Relaxed structures from a DFT study of Sr on Ta's site in Ta2O5 (C2/c)

They can include metastable forms and reference structures, such as a clean host or a free molecule. Learned potentials proposed many of the starting structures, and made any amorphous part.

A periodic cell (O50SrTa19, charge -3), relaxed in r2SCAN:
70
Lattice="6.4114 -7.3006 0.0282 -7.7548 -2.4335 5.341 -5.068 -7.3006 -5.3974" pbc="T T T"
Ta -0.81 -13.43 -4.128
O -5.799 -7.177 -4.09
Ta -3.626 -10.972 -3.957
Sr -3.767 -6.164 -4.005
O -1.74 -10.104 -3.414
O -1.881 -14.935 -3.316
O -4.248 -9.399 -2.874
O 1.975 -11.603 -2.811
O -7.158 -9.964 -2.575
O -0.795 -7.57 -2.553
O -0.718 -12.453 -2.518
O -3.242 -11.756 -2.069
O 3.155 -9.324 -1.962
O -3.258 -6.973 -1.757
Ta -1.434 -10.979 -1.457
Ta -7.85 -8.477 -1.453
O -6.096 -12.538 -1.432
Ta -1.495 -6.056 -1.421
Ta -4.371 -13.418 -1.296
O 0.292 -10.152 -1.26
Ta -4.285 -8.516 -1.25
O -6.065 -7.793 -1.318
Ta 2.088 -6.06 -1.274
O 0.324 -5.382 -1.296
Ta 2.082 -10.867 -1.225
O -8.802 -11.889 -0.799
O -2.456 -14.249 -0.67
O -2.443 -9.395 -0.679
O 3.914 -6.934 -0.708
O -2.474 -4.504 -0.669
O -5.095 -14.889 -0.65
O 1.463 -7.621 -0.192
O -4.957 -5.129 -0.158
O 1.449 -2.75 -0.172
O -4.933 -10.033 -0.148
O -7.8 -14.363 0.132
O -1.438 -11.882 0.141
O -7.8 -9.462 0.101
O -1.449 -2.205 0.097
O -1.39 -7.029 0.186
O -10.189 -10.297 0.503
O 2.396 -5.211 0.649
O -3.97 -12.552 0.657
O -3.957 -7.676 0.723
O -3.935 -2.736 0.755
Ta -8.524 -10.968 1.22
Ta -2.091 -8.548 1.223
Ta -8.535 -6.1 1.244
O -6.714 -11.688 1.269
O -6.739 -6.791 1.318
O -0.345 -4.323 1.346
Ta -2.145 -3.656 1.27
Ta -4.964 -10.995 1.433
O -0.331 -9.261 1.412
Ta -4.963 -6.102 1.406
Ta 1.42 -8.461 1.456
O -3.123 -10.075 1.998
O -3.098 -5.234 1.974
O -9.393 -7.563 2.1
O 0.787 -6.87 2.372
O -5.671 -9.46 2.484
O -5.594 -4.615 2.506
O -2.121 -7.593 2.806
O -8.498 -5.048 2.771
O -4.62 -6.969 3.35
O -4.621 -2.075 3.357
Ta -2.721 -6.102 3.944
Ta -2.76 -10.893 3.961
O -0.967 -10.224 4.07
Ta -5.605 -3.645 4.109

A periodic cell (O50SrTa19, charge -1), relaxed in r2SCAN:
70
Lattice="6.4114 -7.3006 0.0282 -7.7548 -2.4335 5.341 -5.068 -7.3006 -5.3974" pbc="T T T"
Ta -0.759 -13.462 -4.094
Ta -3.609 -10.904 -4.013
O -5.691 -7.115 -3.96
O -1.753 -10.11 -3.384
O -1.937 -14.89 -3.288
O -4.273 -9.445 -2.874
O 1.966 -11.696 -2.832
O -7.146 -9.939 -2.597
O -0.764 -7.589 -2.556
O -0.744 -12.417 -2.516
O -3.269 -11.789 -2.104
O 3.172 -9.347 -1.964
O -3.275 -6.963 -1.897
Ta -1.324 -10.907 -1.459
Ta -1.517 -6.092 -1.489
Ta -7.854 -8.473 -1.442
O -4.994 -14.917 -1.342
O -6.056 -12.543 -1.349
Ta 2.169 -10.942 -1.271
Ta -4.282 -8.476 -1.292
O -6.08 -7.8 -1.293
O 0.312 -5.376 -1.303
O 0.37 -10.154 -1.214
Ta 2.07 -6.003 -1.186
Ta -4.244 -13.06 -1.134
O -8.809 -11.932 -0.769
O -2.435 -9.39 -0.72
O -2.453 -4.51 -0.669
O -2.524 -14.255 -0.617
O 3.923 -6.957 -0.65
O 1.402 -2.784 -0.252
O -4.942 -5.15 -0.167
O -4.896 -10.044 -0.146
O 1.433 -7.523 -0.027
O -7.667 -14.436 0.117
O -1.528 -11.894 0.101
O -7.816 -9.464 0.106
O -1.408 -7.036 0.14
O -1.432 -2.207 0.11
O -10.227 -10.314 0.515
O -4.05 -12.618 0.735
O -3.947 -7.678 0.677
O 2.442 -5.166 0.674
O -3.922 -2.775 0.734
Sr -11.482 -8.392 0.951
Ta -8.53 -10.966 1.204
Ta -2.086 -8.542 1.188
O -6.718 -11.675 1.293
O -6.683 -6.809 1.345
Ta -8.433 -6.11 1.285
Ta -2.059 -3.679 1.273
O -0.326 -9.267 1.411
Ta -4.898 -6.091 1.404
O -0.294 -4.386 1.38
Ta -5.009 -10.881 1.502
Ta 1.479 -8.625 1.454
O -3.119 -10.069 2.01
O -3.07 -5.224 1.986
O -9.391 -7.563 2.062
O -5.584 -4.605 2.481
O -5.693 -9.443 2.561
O -2.144 -7.567 2.76
O 0.639 -7.117 2.765
O -8.456 -5.04 2.787
O -4.596 -6.969 3.385
O -4.578 -2.13 3.356
Ta -2.75 -10.888 3.963
Ta -2.716 -6.133 3.957
O -0.956 -10.201 4.112
Ta -5.604 -3.672 4.097

A periodic cell (O50SrTa19, charge +3), relaxed in r2SCAN:
70
Lattice="6.4114 -7.3006 0.0282 -7.7548 -2.4335 5.341 -5.068 -7.3006 -5.3974" pbc="T T T"
Ta -0.765 -13.549 -4.07
Ta -3.515 -10.853 -4.115
O -5.6 -7.03 -4.014
O -1.709 -10.127 -3.414
O -1.907 -14.908 -3.266
O -4.21 -9.376 -2.968
O -7.145 -9.924 -2.563
O -1.016 -7.519 -2.59
O -0.715 -12.452 -2.519
O -3.226 -11.757 -2.133
O 3.156 -9.43 -2.044
O -3.524 -6.667 -1.8
O -4.571 -5.656 -1.691
O -6.01 -12.33 -1.608
Ta -1.29 -10.932 -1.525
O 0.512 -10.296 -1.38
Ta -7.873 -8.472 -1.421
Ta -1.34 -5.971 -1.443
Ta -4.258 -13.011 -1.286
Ta -4.38 -8.666 -1.27
O -6.096 -7.814 -1.313
O 0.411 -5.341 -1.292
Ta 2.154 -6.124 -1.155
Ta 2.306 -10.687 -0.91
O -8.762 -11.946 -0.823
O -2.453 -9.369 -0.809
O 3.998 -6.928 -0.676
O -2.675 -14.313 -0.604
O -2.445 -4.471 -0.627
O -6.381 -14.521 -0.442
O 1.408 -2.844 -0.404
O -4.908 -5.24 -0.295
O -4.964 -10.141 -0.239
O -1.539 -11.875 0.049
O 1.463 -7.543 -0.025
O -1.442 -7.037 0.085
O -1.46 -2.181 0.083
O -7.817 -9.435 0.15
O -7.681 -14.252 0.262
O -10.234 -10.395 0.429
O -4 -7.716 0.588
O 2.553 -5.127 0.629
O -4.094 -12.624 0.667
O -3.973 -2.717 0.767
Sr -11.298 -8.432 0.96
Ta -2.113 -8.587 1.105
Ta -8.544 -10.942 1.171
Ta -8.477 -6.063 1.235
O -6.733 -11.693 1.308
O -0.344 -9.289 1.309
O -6.706 -6.794 1.294
O -0.197 -4.349 1.325
Ta -1.939 -3.657 1.328
Ta -5.021 -10.942 1.48
Ta 1.304 -8.407 1.642
Ta -4.909 -6.27 1.564
O -3.023 -5.224 1.949
O -3.142 -10.082 1.983
O -9.444 -7.44 2.152
O -5.521 -4.567 2.269
O -5.679 -9.471 2.545
O -2.18 -7.571 2.646
O -8.431 -4.995 2.743
O 0.594 -7.062 2.791
O -4.584 -6.98 3.324
O -4.608 -2.107 3.351
Ta -2.547 -6.07 3.815
Ta -2.606 -10.851 3.931
Ta -5.518 -3.778 3.994
O -0.858 -10.188 4.056

A periodic cell (O50SrTa19, charge -2, atomic moments summing to 0.9 μB), relaxed in r2SCAN:
70
Lattice="6.4114 -7.3006 0.0282 -7.7548 -2.4335 5.341 -5.068 -7.3006 -5.3974" pbc="T T T"
Ta -0.799 -13.435 -4.117
O -5.766 -7.156 -4.055
Sr -3.746 -6.089 -4.138
Ta -3.619 -10.937 -3.987
O -1.749 -10.109 -3.408
O -1.91 -14.913 -3.315
O -4.263 -9.425 -2.876
O 1.962 -11.617 -2.837
O -7.159 -9.947 -2.596
O -0.786 -7.58 -2.561
O -0.728 -12.438 -2.517
O -3.253 -11.779 -2.092
O 3.16 -9.333 -1.966
O -3.273 -6.966 -1.836
Ta -1.383 -10.942 -1.46
Ta -7.861 -8.469 -1.451
Ta -1.501 -6.073 -1.453
O -6.089 -12.495 -1.412
Ta -4.32 -13.224 -1.252
Ta -4.29 -8.494 -1.272
O -6.075 -7.796 -1.315
Ta 2.084 -6.026 -1.25
O 0.315 -5.379 -1.307
Ta 2.124 -10.902 -1.25
O 0.324 -10.155 -1.237
O -5.123 -14.893 -0.881
O -8.81 -11.906 -0.798
O -2.442 -9.392 -0.704
O 3.91 -6.94 -0.694
O -2.471 -4.508 -0.677
O -2.482 -14.25 -0.65
O -4.954 -5.143 -0.176
O 1.43 -2.769 -0.216
O -4.919 -10.031 -0.145
O 1.441 -7.572 -0.12
O -7.762 -14.378 0.126
O -1.483 -11.881 0.123
O -7.811 -9.463 0.097
O -1.447 -2.208 0.097
O -1.407 -7.032 0.161
O -10.209 -10.314 0.503
O -4.021 -12.599 0.668
O -3.957 -7.675 0.694
O 2.403 -5.201 0.658
O -3.936 -2.755 0.743
Ta -8.529 -10.969 1.206
Ta -2.096 -8.545 1.206
O -6.719 -11.684 1.269
O -6.718 -6.798 1.328
Ta -8.491 -6.104 1.255
Ta -2.104 -3.667 1.269
O -0.335 -9.255 1.412
Ta 1.449 -8.543 1.443
Ta -4.937 -6.093 1.397
O -0.324 -4.354 1.354
Ta -4.986 -10.953 1.455
O -3.126 -10.071 1.996
O -3.089 -5.23 1.973
O -9.392 -7.563 2.082
O -5.687 -9.466 2.519
O 0.747 -6.955 2.524
O -5.593 -4.604 2.481
O -2.13 -7.578 2.785
O -8.494 -5.042 2.769
O -4.614 -6.965 3.354
O -4.61 -2.09 3.359
Ta -2.711 -6.107 3.944
Ta -2.759 -10.887 3.961
O -0.964 -10.224 4.077
Ta -5.604 -3.659 4.094

A periodic cell (O50SrTa19, atomic moments summing to 0.9 μB), relaxed in r2SCAN:
70
Lattice="6.4114 -7.3006 0.0282 -7.7548 -2.4335 5.341 -5.068 -7.3006 -5.3974" pbc="T T T"
Ta -0.801 -13.441 -4.076
Ta -3.619 -10.848 -4.054
O -5.646 -7.044 -3.942
O -1.735 -10.067 -3.391
O -1.883 -14.896 -3.254
O -4.252 -9.374 -2.903
O 1.988 -11.629 -2.786
O -0.761 -12.393 -2.52
O -7.152 -9.956 -2.525
O -0.735 -7.553 -2.459
O -3.261 -11.685 -2.115
O 3.184 -9.292 -1.938
O -3.26 -6.905 -1.888
Ta -1.318 -10.859 -1.466
Ta -7.815 -8.483 -1.432
Ta -1.498 -6.015 -1.436
Ta -4.092 -13.118 -1.324
Ta -4.275 -8.416 -1.324
O -6.078 -7.733 -1.311
O 0.314 -5.323 -1.272
O -5.966 -12.808 -1.231
Ta 2.15 -10.884 -1.214
O 0.364 -10.098 -1.212
Ta 2.068 -6.02 -1.223
O -8.663 -11.91 -0.754
O -2.436 -9.351 -0.733
O -2.646 -14.328 -0.591
O 3.799 -6.951 -0.586
O -2.444 -4.439 -0.634
O 1.408 -2.706 -0.289
O -4.91 -9.998 -0.18
O -4.919 -5.112 -0.149
O 1.375 -7.499 -0.04
O -7.707 -14.462 0.112
O -1.528 -11.893 0.058
O -1.404 -2.124 0.129
O -7.801 -9.422 0.152
O -1.428 -6.978 0.189
O -10.206 -10.29 0.539
O -4.021 -12.597 0.686
O -3.944 -7.659 0.678
O 2.433 -5.114 0.688
O -3.905 -2.691 0.787
Sr -11.406 -8.282 0.997
Ta -2.084 -8.539 1.141
O -6.711 -11.641 1.316
Ta -8.497 -10.894 1.304
O -6.711 -6.76 1.308
Ta -8.49 -6.051 1.3
Ta -2.105 -3.642 1.287
Ta -4.973 -10.904 1.417
O -0.341 -9.273 1.359
Ta -4.931 -6.105 1.396
O -0.309 -4.298 1.397
Ta 1.412 -8.5 1.492
O -3.124 -10.037 2.001
O -3.025 -5.221 2.018
O -9.366 -7.542 2.099
O -5.671 -9.439 2.54
O -5.541 -4.582 2.468
O 0.722 -7.068 2.731
O -2.04 -7.634 2.793
O -8.494 -5.031 2.804
O -4.573 -6.962 3.37
O -4.608 -2.084 3.409
O -0.823 -10.343 3.78
Ta -2.655 -6.225 3.915
Ta -2.845 -10.868 3.97
Ta -5.245 -3.787 4.12
O -1.404 -9.347 4.562

A periodic cell (O50SrTa19, charge +2, atomic moments summing to 0.9 μB), relaxed in r2SCAN:
70
Lattice="6.4114 -7.3006 0.0282 -7.7548 -2.4335 5.341 -5.068 -7.3006 -5.3974" pbc="T T T"
Ta -0.761 -13.552 -4.07
Ta -3.527 -10.867 -4.082
O -5.59 -7.025 -4.057
O -1.713 -10.133 -3.399
O -1.894 -14.922 -3.268
O -4.227 -9.407 -2.92
O -7.151 -9.916 -2.566
O -0.93 -7.522 -2.573
O -0.719 -12.467 -2.507
O -3.231 -11.769 -2.111
O -4.313 -5.574 -2.1
O 3.144 -9.506 -2.046
O -3.46 -6.614 -1.878
O -6.034 -12.351 -1.602
Ta -1.28 -10.94 -1.519
O 0.495 -10.266 -1.428
Ta -7.872 -8.478 -1.42
Ta -1.3 -5.968 -1.447
Ta -4.287 -13.027 -1.307
O -6.1 -7.791 -1.319
O 0.44 -5.308 -1.296
Ta -4.402 -8.68 -1.229
Ta 2.202 -6.057 -1.194
Ta 2.247 -10.847 -0.908
O -8.77 -11.929 -0.795
O -2.452 -9.372 -0.807
O 3.997 -6.929 -0.675
O -2.683 -14.327 -0.605
O -2.404 -4.486 -0.592
O -6.45 -14.52 -0.442
O 1.388 -2.805 -0.329
O -4.965 -10.131 -0.191
O -5.016 -5.084 -0.057
O 1.476 -7.504 -0.021
O -1.544 -11.872 0.065
O -7.82 -9.45 0.145
O -1.433 -7.048 0.062
O -1.444 -2.172 0.097
O -7.716 -14.238 0.269
O -10.237 -10.391 0.509
O -4.11 -12.661 0.646
O -3.977 -7.685 0.558
O 2.537 -5.132 0.644
O -3.96 -2.723 0.732
Sr -11.284 -8.386 0.86
Ta -2.107 -8.593 1.097
Ta -8.531 -10.952 1.195
Ta -8.49 -6.068 1.224
O -6.724 -11.718 1.297
O -0.335 -9.292 1.286
O -6.747 -6.831 1.286
O -0.214 -4.361 1.338
Ta -1.953 -3.656 1.317
Ta -4.965 -6.189 1.448
Ta -5.017 -10.992 1.54
Ta 1.328 -8.414 1.589
O -3.142 -10.086 1.986
O -3.035 -5.196 1.976
O -9.43 -7.463 2.142
O -5.582 -4.645 2.442
O -5.68 -9.501 2.565
O -2.16 -7.555 2.614
O -8.434 -5.007 2.745
O 0.612 -7.082 2.777
O -4.55 -6.982 3.318
O -4.616 -2.102 3.372
Ta -2.607 -6.072 3.798
Ta -2.623 -10.875 3.933
O -0.883 -10.174 4.079
Ta -5.527 -3.734 4.055

A periodic cell (O120SrTa47, charge -3), relaxed in r2SCAN:
168
Lattice="-12.8228 0 -0.0563 -3.7247 7.3006 -10.7666 -3.7247 -7.3006 -10.7666" pbc="T T T"
O -8.2 0.141 -20.23
O -10.714 -0.334 -19.501
O -13.182 0.246 -19.013
O -16.009 -0.274 -18.742
O -12.082 -2.101 -18.19
O -18.463 0.328 -17.952
Ta -10.234 -1.176 -17.63
Ta -16.689 1.246 -17.609
O -8.453 -0.502 -17.479
O -14.873 1.925 -17.466
Ta -6.67 -1.202 -17.389
Ta -13.12 1.224 -17.447
O -17.646 -2.106 -16.864
O -11.24 0.352 -16.879
O -17.667 2.815 -16.855
O -7.337 -2.721 -16.294
O -13.729 -0.283 -16.321
O -7.337 2.176 -16.288
O -10.242 -2.167 -16.063
O -16.613 0.276 -15.999
O -10.238 2.706 -16.032
O -12.733 -2.796 -15.525
O -12.735 2.074 -15.505
O -6.338 -0.373 -15.407
Ta -10.883 -3.663 -14.932
O -15.525 -1.953 -14.855
Ta -17.292 -1.22 -14.937
Ta -10.891 1.189 -14.943
Ta -17.319 3.661 -14.922
O -9.109 -4.374 -14.836
O -9.108 0.491 -14.838
O -15.545 2.935 -14.836
Ta -13.759 3.619 -14.774
Ta -7.33 -3.667 -14.714
Ta -13.746 -1.262 -14.742
Ta -7.338 1.201 -14.732
O -11.903 -0.339 -14.217
O -11.889 4.484 -14.211
O -5.511 -2.778 -14.139
O -5.494 2.094 -14.135
O -14.336 -4.454 -13.831
O -14.438 0.273 -13.651
O -14.38 5.11 -13.675
O -8.024 -2.158 -13.619
O -8.001 2.706 -13.61
O -17.334 -5.112 -13.392
O -10.871 -2.702 -13.366
O -17.31 -0.274 -13.35
O -10.878 2.131 -13.36
O -17.316 4.634 -13.357
O -13.357 -2.024 -12.867
O -7.019 -4.512 -12.778
O -7.001 0.353 -12.772
O -13.396 2.752 -12.828
O -7.007 5.238 -12.767
Ta -11.598 -6.07 -12.231
O -9.834 -5.333 -12.174
Ta -5.142 -3.618 -12.188
O -16.248 -2.812 -12.213
Ta -11.606 -1.214 -12.246
O -9.801 -0.482 -12.169
Ta -5.157 1.23 -12.202
O -16.204 1.936 -12.155
Ta -11.543 3.635 -12.247
O -9.774 4.365 -12.154
Ta -5.154 6.145 -12.172
Ta -8.065 -6.041 -12.055
Ta -14.516 -3.704 -12.095
Ta -8.046 -1.187 -12.052
Ta -14.422 1.228 -12.081
Ta -14.396 6.087 -12.081
Ta -8 3.681 -12.045
O -12.528 5.153 -11.581
O -15.239 -5.184 -11.473
O -12.606 -4.531 -11.484
O -6.19 -2.088 -11.459
O -12.589 0.358 -11.498
O -6.176 2.774 -11.465
O -15.103 4.529 -11.014
O -8.706 -2.673 -10.924
O -15.081 -0.27 -10.942
O -8.683 2.163 -10.937
O -8.723 7.036 -10.946
O -11.526 -7.034 -10.669
O -11.579 -2.142 -10.675
O -11.553 2.684 -10.662
O -5.177 5.092 -10.667
O -5.154 -4.612 -10.63
O -5.169 0.279 -10.625
O -13.926 6.721 -10.28
O -14.126 -2.817 -10.151
O -7.78 -5.19 -10.144
O -7.676 -0.339 -10.103
O -14.077 2.089 -10.124
O -7.675 4.521 -10.102
Ta -12.244 1.198 -9.551
Ta -5.907 -6.119 -9.535
O -10.486 -4.346 -9.461
Ta -12.28 -3.677 -9.54
Ta -5.848 -1.237 -9.527
O -10.466 0.484 -9.454
Ta -5.834 3.628 -9.521
O -10.466 5.304 -9.489
Ta -12.253 6.067 -9.546
Sr -15.253 -6.168 -9.439
Ta -8.722 -3.651 -9.352
O -4.065 -1.914 -9.438
Ta -15.099 -1.256 -9.381
Ta -8.697 1.203 -9.366
O -4.051 2.937 -9.408
Ta -15.093 3.648 -9.405
Ta -8.731 6.067 -9.371
O -6.857 -2.774 -8.784
O -13.266 -0.335 -8.818
O -6.845 2.085 -8.788
O -13.24 4.485 -8.81
O -13.12 -5.136 -8.669
O -9.355 2.713 -8.275
O -3.105 -4.3 -8.224
O -9.37 -2.136 -8.241
O -2.952 0.273 -8.223
O -2.896 5.172 -8.233
O -12.232 -2.634 -8.001
O -5.836 -0.268 -7.957
O -12.241 2.148 -7.97
O -5.827 4.62 -7.971
O -5.833 -5.128 -7.929
O -8.375 -4.527 -7.432
O -14.739 -2.02 -7.419
O -8.339 0.356 -7.423
O -14.755 2.78 -7.44
Ta -6.483 -3.649 -6.851
Ta -12.902 -1.189 -6.858
Ta -12.916 3.666 -6.866
Ta -6.502 1.229 -6.835
O -11.138 4.37 -6.775
Ta -9.355 -1.188 -6.656
O -11.129 -0.465 -6.747
Ta -2.948 1.234 -6.653
O -4.725 1.941 -6.748
Ta -9.36 3.665 -6.689
Ta -2.969 -3.582 -6.632
O -4.773 -2.86 -6.645
O -7.534 -2.085 -6.103
O -13.926 0.366 -6.119
O -7.509 2.778 -6.118
O -10.041 -2.712 -5.578
O -10.01 2.118 -5.639
O -3.609 -0.263 -5.53
O -12.905 -2.144 -5.28
O -6.493 0.263 -5.273
O -12.906 2.701 -5.295
O -9.006 -0.341 -4.734
O -2.603 2.089 -4.704
O -2.59 -2.735 -4.614
Ta -7.195 -1.247 -4.156
Ta -13.585 1.2 -4.178
O -11.805 0.516 -4.062
O -5.403 -1.929 -4.037
Ta -10.035 1.264 -3.999
Ta -3.637 -1.215 -3.944
O -1.779 -0.324 -3.359
O -8.16 2.081 -3.441
O -4.318 0.298 -2.867
O -7.193 -0.277 -2.588
O -9.691 0.36 -2.085
O -12.457 -0.513 -1.382
O -2.526 0.359 -0.738

A periodic cell (O120SrTa47, charge -1), relaxed in r2SCAN:
168
Lattice="-12.8228 0 -0.0563 -3.7247 7.3006 -10.7666 -3.7247 -7.3006 -10.7666" pbc="T T T"
O -8.062 0.224 -20.144
O -10.677 -0.35 -19.511
O -13.157 0.273 -19.041
O -16.007 -0.283 -18.757
O -12.115 -2.104 -18.186
O -18.499 0.358 -18.112
Ta -16.733 1.236 -17.682
Ta -10.255 -1.179 -17.625
Ta -6.684 -1.147 -17.463
O -8.487 -0.498 -17.474
Ta -13.141 1.283 -17.495
O -14.904 1.935 -17.529
O -17.677 -2.085 -16.902
O -11.272 0.352 -16.887
O -17.682 2.814 -16.873
O -13.785 -0.258 -16.4
O -7.346 -2.686 -16.304
O -7.363 2.182 -16.29
O -16.649 0.287 -16.059
O -10.282 -2.165 -16.045
O -10.241 2.711 -16.038
O -12.772 -2.76 -15.503
O -6.348 -0.345 -15.461
O -12.755 2.071 -15.526
Ta -17.316 -1.197 -14.972
Ta -10.903 1.202 -14.973
Ta -10.908 -3.649 -14.925
O -15.544 -1.94 -14.867
O -15.55 2.925 -14.853
Ta -17.324 3.65 -14.937
O -9.137 -4.343 -14.817
Ta -13.783 -1.186 -14.834
O -9.13 0.49 -14.84
Ta -13.773 3.615 -14.783
Ta -7.345 -3.62 -14.737
Ta -7.356 1.205 -14.743
O -11.93 -0.342 -14.206
O -11.895 4.489 -14.21
O -5.521 -2.754 -14.145
O -5.507 2.1 -14.142
O -14.444 0.275 -13.663
O -14.399 5.109 -13.692
O -8.036 -2.131 -13.622
O -8.014 2.697 -13.602
O -14.556 -4.666 -13.473
O -17.37 -5.085 -13.428
O -10.908 -2.674 -13.354
O -17.318 -0.258 -13.381
O -10.9 2.124 -13.373
O -17.305 4.63 -13.366
O -13.417 -2.036 -12.913
O -7.016 -4.49 -12.766
O -6.996 0.353 -12.78
O -13.411 2.746 -12.836
O -7.002 5.233 -12.766
Ta -11.522 -1.138 -12.269
Ta -11.546 3.627 -12.256
Ta -11.615 -6.06 -12.226
O -9.842 -5.342 -12.168
O -15.119 -5.166 -12.197
Ta -5.171 -3.641 -12.2
Ta -5.158 1.241 -12.214
O -9.785 4.364 -12.16
Ta -5.145 6.126 -12.178
Ta -8.058 -6.044 -12.053
O -16.236 -2.799 -12.146
O -9.774 -0.443 -12.124
Ta -14.42 1.224 -12.079
O -16.201 1.924 -12.149
Ta -14.411 6.023 -12.061
Ta -14.421 -3.311 -11.959
Ta -7.998 -1.187 -12.045
Ta -8.006 3.681 -12.044
O -12.547 5.141 -11.569
O -6.192 -2.097 -11.451
O -12.585 0.359 -11.517
O -6.185 2.773 -11.461
O -12.68 -4.514 -11.444
O -15.055 -0.321 -10.953
O -15.126 4.492 -11.024
O -8.713 -2.669 -10.945
O -8.7 2.178 -10.915
O -8.714 7.049 -10.945
O -11.559 -7.026 -10.673
O -5.042 -4.66 -10.66
O -11.676 -2.145 -10.732
O -11.564 2.681 -10.667
O -5.165 0.275 -10.638
O -5.177 5.105 -10.649
O -13.97 6.733 -10.266
O -7.718 -5.172 -10.159
O -14.214 -2.881 -10.086
O -7.674 -0.329 -10.093
O -14.093 2.066 -10.126
O -7.686 4.526 -10.099
Sr -15.209 -5.924 -9.845
Ta -12.286 6.059 -9.56
Ta -5.849 -6.163 -9.52
O -10.438 -4.365 -9.464
Ta -12.191 -3.681 -9.52
Ta -5.846 -1.203 -9.513
O -10.479 0.477 -9.453
Ta -12.248 1.21 -9.544
Ta -5.853 3.634 -9.515
O -10.481 5.322 -9.503
Ta -8.659 -3.653 -9.381
O -4.074 -1.91 -9.406
Ta -8.712 1.207 -9.356
O -4.079 2.915 -9.406
Ta -15.124 3.624 -9.397
Ta -8.746 6.069 -9.375
Ta -15.152 -1.149 -9.292
O -6.857 -2.756 -8.789
O -13.279 -0.333 -8.812
O -6.874 2.094 -8.766
O -13.269 4.478 -8.819
O -13.129 -5.125 -8.731
O -9.384 -2.133 -8.292
O -3.098 -4.38 -8.222
O -3.005 0.33 -8.22
O -9.397 2.673 -8.21
O -2.94 5.135 -8.245
O -5.853 -5.107 -7.951
O -12.215 -2.622 -8.002
O -12.255 2.155 -7.968
O -5.851 4.608 -7.953
O -5.836 -0.249 -7.939
O -8.378 -4.495 -7.444
O -14.744 -2.024 -7.429
O -8.351 0.344 -7.407
O -14.775 2.776 -7.436
Ta -6.463 -3.636 -6.858
Ta -12.9 -1.18 -6.852
Ta -12.941 3.684 -6.874
Ta -6.537 1.235 -6.821
O -11.163 4.384 -6.777
Ta -2.959 -3.615 -6.654
O -4.758 -2.858 -6.658
Ta -9.359 -1.231 -6.702
O -11.124 -0.465 -6.739
O -4.758 1.964 -6.719
Ta -9.393 3.679 -6.663
Ta -2.99 1.278 -6.599
O -7.532 -2.079 -6.101
O -13.943 0.369 -6.121
O -7.557 2.772 -6.076
O -10.04 -2.726 -5.597
O -3.621 -0.26 -5.532
O -10.074 2.209 -5.467
O -12.907 -2.148 -5.289
O -6.523 0.262 -5.261
O -12.925 2.709 -5.302
O -9.03 -0.367 -4.742
O -2.63 2.103 -4.71
O -2.589 -2.738 -4.627
Ta -13.587 1.203 -4.202
Ta -7.154 -1.273 -4.147
O -5.385 -1.943 -4.021
O -11.818 0.5 -4.044
Ta -9.998 1.104 -3.994
Ta -3.61 -1.219 -3.944
O -1.777 -0.322 -3.363
O -8.275 2.131 -3.395
O -4.301 0.299 -2.863
O -7.2 -0.243 -2.612
O -9.677 0.306 -2.073
O -12.451 -0.495 -1.342
O -2.494 0.353 -0.719
